Relaxed structures: amorphous Ca68Zr20B7Mg5

A learned potential made each cell by melting and quenching, and DFT then relaxed it at 0 K.

A cell of the glass, with its volume free (B6Ca67Mg5Zr20), relaxed in r2SCAN:
98
Lattice="15.171 0 0 0 15.171 0 0 0 15.171" pbc="T T T"
Ca 11.361 8.687 0.001
Ca 4.219 13.341 0.119
Zr 5.974 1.75 0.334
Ca 15.02 3.97 0.264
Ca 7.941 7.078 0.336
Zr 13.819 10.893 0.662
Mg 7.403 14.168 0.834
Ca 9.903 1.219 1.041
Mg 5.514 4.696 0.956
Ca 11.221 5.017 0.978
Ca 8.057 10.682 1.274
Ca 2.533 6.666 1.444
Ca 3.075 2.332 1.998
Ca 2.07 10.655 2.362
Ca 14.065 7.748 2.489
Ca 13.343 13.561 2.476
Ca 13.43 1.897 2.89
Ca 8.147 4.176 2.914
Ca 5.605 8.34 3.223
Ca 11.481 10.598 3.191
Ca 1.632 14.328 3.294
Ca 9.701 7.617 3.447
Ca 5.57 12.523 3.468
Ca 9.466 13.651 3.522
Ca 6.431 1.035 3.658
Ca 4.641 4.799 4.365
Ca 0.802 4.074 4.517
Ca 12.147 5.039 4.567
Ca 1.814 7.797 5.01
Ca 10.226 1.802 5.074
Ca 14.673 11.251 5.143
Mg 12.979 14.863 5.48
Ca 8.099 10.358 5.56
Ca 3.402 1.517 6.007
Ca 7.654 6.267 6.085
Ca 3.157 11.574 6.064
Ca 12.132 8.534 6.375
Ca 11.192 12.324 6.525
Mg 13.35 2.47 6.676
Ca 7.47 14.013 6.712
Ca 4.942 8.516 7.029
Ca 7.097 2.689 7.122
Ca 14.438 5.654 7.445
Ca 0.4 14.293 7.547
Ca 3.149 5.37 7.847
Ca 10.452 4.812 7.93
Ca 0.773 8.929 8.331
Ca 10.926 0.551 8.456
Ca 3.961 14.2 8.565
Ca 9.104 8.503 8.812
Ca 0.978 2.682 8.886
Ca 6.148 11.152 9.175
Mg 2.815 11.177 9.35
Ca 13.516 11.591 9.416
Ca 9.552 12.108 9.714
Ca 6.54 5.751 9.793
Ca 4.632 2.293 9.89
Ca 12.595 7.559 10.035
Ca 12.927 3.692 10.318
Ca 7.133 14.901 10.29
Ca 3.716 8.32 10.61
Ca 8.753 2.931 10.86
Zr 0.586 6.031 10.885
Ca 14.05 0.081 10.966
Zr 1.177 12.906 11.107
Zr 2.237 0.418 11.29
Zr 3.019 4.686 11.492
Zr 4.123 12.913 11.656
Zr 15.077 9.147 11.799
Ca 10.649 14.635 12.109
Ca 7.606 9.23 12.213
Ca 11.416 10.241 12.211
Ca 9.855 6.144 12.301
Zr 0.721 2.876 12.364
Zr 2.258 10.877 12.715
B 3.185 2.267 12.754
Zr 4.825 0.269 12.907
Zr 5.654 3.129 12.883
B 1.08 5.093 13.029
Zr 14.243 11.938 13.004
B 0.775 14.397 12.95
Ca 7.405 12.668 13.115
B 2.472 13.891 13.062
Ca 5.447 6.331 13.241
Zr 2.086 7.234 13.17
Zr 7.82 0.999 13.414
Ca 11.563 2.778 13.41
Ca 13.912 6.696 13.573
B 13.677 9.675 13.7
B 3.957 2.015 14.305
Zr 2.888 4.115 14.335
Zr 1.949 0.807 14.377
Ca 13.841 0.091 14.495
Zr 8.176 3.682 14.524
Zr 0.67 9.56 14.661
Ca 4.609 9.664 14.748
Zr 1.039 12.873 14.928
Ca 10.916 12.676 15.074

A cell of the glass, with its volume free (B8Ca69Mg5Zr20), relaxed in r2SCAN:
102
Lattice="15.3493 0 0 0 15.3493 0 0 0 15.3493" pbc="T T T"
Ca 14.107 7.211 0.098
B 3.646 15.319 0.243
Zr 9.104 3.752 0.666
Zr 4.509 4.54 0.923
Zr 4.535 7.631 0.941
B 6.741 3.486 1.048
Ca 10.442 7.379 0.984
Ca 11.698 13.747 1.043
Zr 5.317 1.526 1.135
Zr 7.273 5.888 1.186
Ca 4.929 10.846 1.244
Ca 1.427 9.434 1.386
Ca 8.469 12.049 1.397
B 7.614 2.114 1.623
Ca 0.573 3.568 1.724
Zr 5.046 14.137 1.733
Zr 2.083 0.191 1.932
Ca 14.956 12.66 2.066
Ca 12.502 4.228 2.174
Zr 2.227 6.389 2.348
Zr 9.753 2.01 2.959
Ca 7.171 8.69 3.002
Zr 7.45 0.223 3.105
Ca 13.866 0.681 3.059
Ca 11.883 10.382 3.301
Zr 7.005 3.609 3.449
Zr 9.61 5.118 3.391
Zr 4.97 6.077 3.386
B 7.439 6.092 3.732
Zr 3.742 8.745 3.684
Ca 2.84 12.475 3.741
Ca 3.32 3.081 3.805
Ca 14.218 7.174 3.811
Ca 10.16 13.934 4.41
B 7.478 1.749 4.94
Ca 6.455 11.976 4.912
B 9.023 1.086 5.003
Ca 4.905 0.276 5.134
Ca 15.217 3.818 5.14
B 7.987 5.26 5.122
Ca 0.728 9.854 5.238
Ca 9.544 7.792 5.297
Ca 1.04 0.324 5.697
Ca 2.619 6.365 5.709
Ca 11.665 1.386 5.804
Zr 6.236 6.674 5.79
Zr 8.95 3.267 5.994
Ca 11.925 5.096 6.054
Ca 13.677 12.851 6.154
Mg 5.935 3.598 6.409
Ca 7.894 0.164 7.211
Ca 12.648 8.957 7.266
Ca 4.037 9.431 7.264
Ca 9.777 11.442 7.31
Ca 2.758 12.878 7.312
Mg 7.347 9.09 7.581
Ca 2.626 3.221 7.879
Ca 15.297 6.528 7.99
Ca 8.498 5.821 8.055
Ca 14.128 2.387 8.316
Ca 6.224 12.485 8.823
Ca 11.338 14.5 8.939
Ca 4.909 6.108 9.02
Ca 0.473 10.417 9.024
Ca 10.161 2.493 9.417
Ca 11.994 5.386 9.638
Ca 0.013 14.367 9.576
Ca 3.879 0.25 9.721
Ca 6.595 3.03 9.745
Ca 9.989 8.553 10.101
Ca 12.651 11.465 10.442
Ca 6.006 9.314 10.785
Ca 2.329 7.834 10.89
Ca 0.13 4.565 11.087
Ca 8.942 11.709 11.327
Ca 3.012 12.338 11.315
Ca 7.507 15.301 11.332
Ca 13.645 7.936 11.466
Ca 3.444 3.441 11.748
Ca 13.267 1.524 11.801
Ca 8.695 5.663 12.167
Zr 1.429 0.696 12.672
Mg 9.717 2.351 12.742
Ca 10.839 14.297 12.747
Ca 5.231 6.439 13.133
Ca 0.435 10.097 13.222
Ca 14.388 13.445 13.239
Zr 4.264 0.289 13.377
Ca 12.012 4.937 13.446
Mg 3.839 9.618 13.614
Ca 6.094 12.647 13.613
Ca 6.469 3.045 13.731
Mg 15.016 3.364 14.052
Ca 11.753 10.42 14.187
Ca 1.887 6.1 14.275
Ca 7.649 9.057 14.271
B 2.209 0.052 14.774
Zr 2.668 2.365 14.914
Ca 2.444 12.895 14.997
Ca 8.258 0.149 15.23
Zr 15.331 0.565 15.243
Ca 11.924 1.688 15.206

A cell of the glass, with its volume free (B6Ca67Mg5Zr20), relaxed in r2SCAN:
98
Lattice="15.2093 0 0 0 15.2093 0 0 0 15.2093" pbc="T T T"
B 6.991 14.942 0.093
Ca 14.18 0.662 0.427
Ca 5.491 5.687 0.628
Mg 2.122 0.977 1.089
Ca 11.314 7.107 1.137
Ca 8.016 8.827 1.154
Ca 1.863 12.661 1.282
Ca 8.741 4.209 1.385
Ca 5.797 12.055 1.361
Zr 6.371 1.735 1.456
Ca 2.027 6.606 1.541
Ca 13.871 9.823 1.59
B 8.74 1.587 1.947
Ca 11.111 0.35 2.156
Zr 8.111 14.525 2.209
Ca 15.015 3.649 2.318
Ca 3.511 3.246 2.877
Mg 4.189 14.999 3.003
Ca 10.435 11.435 3.132
Ca 4.966 8.53 3.228
Ca 11.554 3.992 3.481
Ca 13.847 13.153 3.642
Ca 14.06 6.845 3.829
Ca 1.492 9.72 3.925
Ca 6.519 5.004 4.148
Zr 8.368 1.694 4.193
Ca 0.924 0.775 4.336
Ca 9.732 7.632 4.367
Mg 3.866 12.236 4.529
Ca 7.159 11.105 4.919
Zr 6.549 14.384 4.888
Ca 2.837 5.898 5.177
Zr 9.467 14.142 5.274
Zr 5.329 1.747 5.362
Ca 13.117 9.882 5.462
Ca 11.979 1.183 5.681
Ca 14.75 4.066 6.173
Ca 9.42 4.317 6.278
Zr 3.427 14.886 6.29
Ca 3.967 9.411 6.742
Zr 2.76 2.577 6.796
Ca 1.031 12.096 6.879
B 5.871 15.117 6.993
Zr 7.916 1.176 7.11
Ca 7.207 7.546 7.149
Ca 9.932 10.415 7.201
Ca 12.405 13.032 7.268
Ca 5.836 4.054 7.531
Ca 11.974 6.802 7.54
Ca 0.448 7.876 7.46
Zr 7.849 13.315 7.626
Zr 4.907 13.023 7.656
Ca 15.093 0.802 8.063
B 6.579 14.993 8.527
Zr 4.699 1.135 8.738
Ca 11.91 3.307 8.78
Ca 3.143 5.748 8.903
Ca 10.515 0.068 9.149
Ca 6.557 10.56 9.335
Mg 14.984 4.655 9.423
Ca 8.511 4.906 9.728
Ca 13.311 9.861 9.715
Ca 2.419 14.012 9.726
Ca 2.776 10.137 10.132
Ca 9.602 8.374 10.266
Zr 7.428 1.023 10.388
Zr 5.767 13.715 10.351
Ca 2.209 2.601 10.591
Mg 5.496 3.564 10.787
Ca 9.736 12.171 10.857
Ca 13.909 13.382 10.924
Ca 5.854 7.256 11.022
Ca 0.748 7.228 11.347
Ca 12.338 5.924 11.487
Ca 13.726 1.976 11.628
Ca 9.731 2.806 12.045
Zr 5.012 0.806 12.186
B 7.385 1.355 12.81
Ca 3.569 5.337 12.865
Ca 4.083 12.259 12.868
Ca 7.259 10.242 12.984
Zr 7.287 14.218 13.017
Ca 11.077 14.918 12.959
Ca 0.412 10.582 13.232
Ca 1.566 15.006 13.176
Ca 8.858 6.355 13.435
Ca 11.564 9.55 13.401
Zr 6.784 3.419 13.653
Ca 0.818 3.558 14.08
B 6.429 1.038 14.245
Zr 4.208 2.389 14.518
Ca 3.783 8.965 14.481
Ca 14.399 6.879 14.608
Ca 12.027 3.609 14.781
Zr 8.801 1.264 14.868
Ca 13.085 12.666 14.909
Zr 4.649 14.74 15.02
Ca 9.317 12.512 15.059

A cell of the glass, with its volume free (B8Ca69Mg5Zr20), relaxed in r2SCAN:
102
Lattice="15.3725 0 0 0 15.3725 0 0 0 15.3725" pbc="T T T"
Ca 4.536 12.382 0.044
Ca 2.055 15.231 0.16
Ca 4.965 5.294 0.285
Ca 13.604 1.32 0.394
Mg 4.671 1.869 0.362
Ca 11.166 4.034 0.948
Ca 7.021 14.802 1.326
Ca 7.725 3.112 1.724
Ca 10.873 12.803 1.78
Ca 7.984 10.12 1.909
Ca 14.054 9.725 1.97
Ca 4.256 9.161 2.317
Ca 14.734 13.732 2.426
Ca 10.814 7.626 2.563
Ca 14.211 5.342 2.805
Ca 1.318 2.117 2.953
Ca 2.776 5.674 3.147
Mg 2.476 12.179 3.112
Ca 10.578 0.965 3.159
Ca 7.132 6.462 3.27
Zr 5.757 12.277 3.272
Zr 4.255 14.84 3.357
Zr 4.765 2.455 3.509
Zr 7.098 0.735 4.405
Zr 8.424 13.52 4.416
B 3.223 1.222 4.582
Ca 10.618 4.49 4.837
Ca 10.37 10.766 5.033
B 5.984 14.048 4.996
Ca 6.488 9.829 5.385
Ca 14.713 11.39 5.39
Ca 2.373 9.475 5.492
Ca 12.558 14.321 5.499
Ca 1.391 14.84 5.516
Ca 12.881 8.164 5.573
B 6.563 12.514 5.621
Ca 13.864 2.677 5.821
Zr 4.215 12.729 5.954
Ca 6.866 3.607 6.075
Ca 0.439 6.139 6.115
Ca 4.693 6.576 6.138
Zr 4.707 0.52 6.249
Ca 2.646 3.235 6.202
B 8.051 12.071 6.297
Ca 9.225 7.367 6.714
Ca 9.793 1.223 6.864
Zr 7.198 14.419 7.13
Zr 9.941 13.069 7.327
Zr 6.336 11.581 7.997
Zr 8.746 10.401 8.178
Mg 13.227 12.288 8.192
Ca 12.703 5.778 8.313
Zr 11.319 9.995 8.404
Ca 1.436 12.53 8.444
Mg 3.665 10.298 8.468
Ca 14.392 0.023 8.746
B 9.072 14.939 8.771
Ca 2.358 7.226 8.921
Ca 14.632 9.321 9.021
Ca 2.626 0.632 9.146
Zr 4.917 13.649 9.058
Ca 6.588 1.306 9.332
Ca 4.651 4.293 9.32
Ca 6.141 8.042 9.279
Ca 8.652 4.711 9.389
Ca 0.509 3.715 9.452
Ca 11.81 2.452 9.559
B 10.195 11.851 9.562
Zr 11.245 14.183 9.612
Zr 8.146 13.114 10.063
B 0.788 14.276 10.329
Zr 9.254 0.533 10.969
Zr 11.871 11.224 11.062
Zr 14.694 12.79 11.124
Ca 11.394 7.345 11.345
Ca 5.551 11.235 11.39
Ca 8.827 9.789 11.452
B 12.53 13.481 11.554
Ca 2.258 9.789 11.719
Ca 0.05 6.518 11.764
Mg 7.278 6.475 12.047
Ca 2.67 13.563 12.012
Zr 12.066 0.338 12.147
Ca 15.366 0.528 12.249
Ca 3.784 6.177 12.309
Zr 10.266 13.397 12.349
Ca 3.262 2.302 12.442
Ca 13.554 3.59 12.702
Ca 10.122 3.821 12.674
Ca 6.213 14.914 12.674
Ca 6.699 3.265 12.976
Ca 14.226 9.717 13.008
Ca 5.725 8.824 14.224
Ca 13.121 13.181 14.188
Ca 7.99 12.106 14.308
Ca 9.831 0.582 14.649
Ca 10.951 9.944 14.56
Ca 13.088 6.704 14.824
Ca 8.793 6.68 14.932
Ca 1.231 3.989 15.027
Ca 1.096 11.595 15.064
Ca 1.612 7.77 15.22

A cell of the glass, with its volume free (B6Ca67Mg5Zr20), relaxed in r2SCAN:
98
Lattice="15.1666 0 0 0 15.1666 0 0 0 15.1666" pbc="T T T"
Mg 5.792 7.247 0.018
Ca 2.349 7.728 0.235
Mg 5.478 13.106 0.253
Ca 2.096 11.46 0.726
Zr 8.674 6.978 0.848
Ca 13.768 9.2 1.05
Zr 5.131 10.093 1.057
Ca 13.639 2.161 1.213
Ca 10.037 3.357 1.242
Zr 11.351 11.631 1.153
Ca 2.712 0.115 1.303
Zr 8.26 12.055 1.423
Zr 11.471 6.725 1.625
Ca 6.276 3.895 2.002
Ca 14.267 13.41 2.14
Zr 9.955 9.35 2.417
Ca 6.545 0.228 2.591
Ca 15.042 6.009 2.807
Zr 7.181 9.395 2.865
Ca 4.701 6.942 3.009
Ca 10.525 14.579 3.053
Ca 2.766 3.755 3.176
Zr 5.848 12.184 3.272
Ca 8.814 6.354 4.022
Ca 0.43 1.082 4.138
Zr 4.345 9.881 4.053
Ca 11.999 4.059 4.214
Ca 0.702 9.772 4.195
Ca 12.298 11.054 4.294
Ca 2.719 12.983 4.254
Zr 8.639 11.633 4.42
Ca 8.61 2.422 4.957
B 6.59 10.536 4.955
Ca 4.064 1.036 5.335
Ca 12.623 7.392 5.403
Ca 5.563 4.541 5.891
Ca 2.466 7.059 5.94
Ca 12.496 1.037 5.983
Ca 0.088 4.202 6.102
Ca 7.253 14.154 6.069
Ca 6.076 8.247 6.403
B 7.394 11.014 6.441
Zr 5.07 11.564 6.395
Ca 14.924 13.256 6.422
Ca 9.515 9.419 6.532
Ca 11.011 13.045 7.029
Ca 9.201 5.265 7.547
Ca 13.757 10.124 7.801
Ca 2.405 10.37 7.821
B 6.599 10.442 7.781
Ca 0.994 1.246 8.013
B 5.128 9.99 8.27
Ca 9.602 1.25 8.408
Ca 5.963 1.774 8.438
Ca 3.798 13.985 8.494
Ca 12.391 3.917 8.57
Ca 2.907 4.445 8.8
Ca 14.962 6.863 8.842
Ca 8.149 12.17 8.941
Ca 11.129 7.92 9.484
Ca 7.379 8.68 9.719
Ca 12.934 0.204 9.831
Ca 6.534 5.168 9.861
Ca 3.901 7.969 9.898
Ca 0.599 13.083 10.247
Ca 5.127 11.242 10.486
Ca 12.04 11.728 10.477
Mg 6.235 14.548 11.106
Ca 3.337 1.616 11.213
Ca 15.102 3.167 11.16
Zr 9.7 5.645 11.228
Mg 12.787 5.549 11.404
Ca 7.965 2.28 11.47
Ca 9.698 14.177 11.484
Zr 9.432 10.063 11.901
Ca 1.11 6.38 12.084
Ca 1.474 10.017 12.116
B 10.299 7.764 12.237
B 7.078 9.759 12.282
Ca 12.986 8.573 12.388
Ca 11.532 2.544 12.787
Ca 4.483 5.376 12.785
Zr 7.846 7.447 12.84
Ca 3.458 13.272 12.868
Zr 7.172 12.046 12.978
Zr 4.995 9.653 13.363
Ca 0.087 0.165 13.49
Ca 13.681 11.989 13.733
Zr 10.569 5.911 13.826
Ca 7.648 4.396 13.958
Zr 10.091 11.984 13.963
Ca 5.298 1.342 14.171
Zr 10.633 8.822 14.537
Ca 13.831 5.539 14.614
Ca 1.903 3.48 14.685
Zr 7.859 9.739 14.737
Ca 8.561 15.15 14.74
Mg 11.843 14.57 14.85

A cell of the glass, with its volume free (B8Ca69Mg5Zr20), relaxed in r2SCAN:
102
Lattice="15.3432 0 0 0 15.3432 0 0 0 15.3432" pbc="T T T"
Ca 11.146 5.809 0.125
Ca 14.898 4.38 0.164
Ca 1.01 11.94 0.266
Ca 0.149 8.273 0.695
Mg 7.281 10.505 0.727
Ca 11.884 13.3 0.825
Mg 5.894 5.344 0.851
Ca 5.923 1.373 1.064
Ca 4.178 8.805 1.297
Ca 2.982 4.126 1.454
Ca 12.008 2.158 1.85
Ca 8.608 3.898 1.93
Ca 7.689 13.531 1.909
Ca 8.097 7.663 2.285
Ca 3.969 13.181 2.283
Zr 2.979 1.097 2.792
Ca 0.134 14.314 2.872
Ca 13.247 6.151 3.035
Ca 13.423 10.456 2.983
Ca 15.232 2.544 3.376
Ca 9.735 10.938 3.584
Zr 5.165 6.529 3.691
Ca 1.636 6.61 3.783
Ca 1.812 10.266 3.812
Ca 8.656 0.991 3.927
Zr 5.579 3.351 4.024
Ca 6.034 10.398 4.116
Ca 11.783 14.219 4.479
Zr 5.375 0.13 4.633
B 3.875 1.904 4.677
Zr 7.708 5.31 4.706
Zr 2.495 3.697 5.119
Ca 10.532 7.537 5.051
Ca 10.755 3.625 5.177
B 7.94 3.037 5.386
Zr 2.256 0.505 5.546
B 6.716 1.871 5.562
Mg 3.838 8.34 5.909
Ca 7.979 13.239 6.045
Zr 7.034 7.737 6.087
Ca 14.562 8.343 6.081
Ca 15.237 12.641 6.096
Ca 3.604 12.698 6.086
B 6.581 3.489 6.328
Ca 14.311 4.636 6.294
Ca 14.19 0.891 6.563
Zr 5.045 5.394 6.55
Ca 12.169 11.007 6.78
Zr 4.584 2.227 6.97
B 3.18 4.104 7.231
Zr 8.24 5.032 7.361
Ca 9.048 9.97 7.636
Ca 8.231 1.592 7.663
Zr 1.951 6.033 7.681
Zr 1.485 2.775 8.011
B 6.206 3.766 8.017
Ca 5.718 10.455 8.076
Ca 1.936 9.742 8.409
Ca 11.301 14.361 8.358
Mg 1.657 14.631 8.422
Ca 5.335 14.806 8.363
Ca 11.046 6.811 8.464
Ca 11.435 3.036 8.819
Zr 4.537 7.328 8.947
B 6.283 5.166 9.017
Zr 7.517 7.322 9.226
Zr 3.956 4.321 9.477
B 1.505 4.579 9.621
Ca 14.448 12.428 9.639
Ca 14.332 5.082 9.778
Ca 14.027 8.769 9.775
Ca 8.103 13.21 9.931
Zr 8.551 4.78 10.232
Zr 6.406 2.888 10.262
Ca 14.452 1.086 10.353
Zr 2.04 6.612 10.584
Ca 3.831 12.327 10.569
Ca 3.217 1.11 10.718
Ca 10.975 10.829 10.652
Ca 9.265 1.191 11.201
Zr 5.822 5.864 11.288
Ca 7.36 9.999 11.467
Mg 4.426 8.806 11.589
Ca 10.235 7.281 11.967
Ca 1.177 3.699 12.192
Ca 0.939 13.734 12.331
Ca 11.998 14.255 12.282
Ca 1.448 9.797 12.402
Ca 6.134 15.047 12.724
Ca 12.108 3.324 12.781
Ca 14.076 6.937 12.958
Ca 4.741 3.347 13.359
Ca 13.45 10.911 13.418
Ca 8.189 4.088 13.528
Ca 8.93 12.502 13.704
Ca 3.064 6.622 13.911
Ca 7.021 7.671 14.123
Ca 4.734 11.603 14.071
Ca 14.415 0.659 14.742
Ca 2.735 0.37 14.789
Ca 9.525 0.79 14.944
Ca 10.604 9.53 15.325
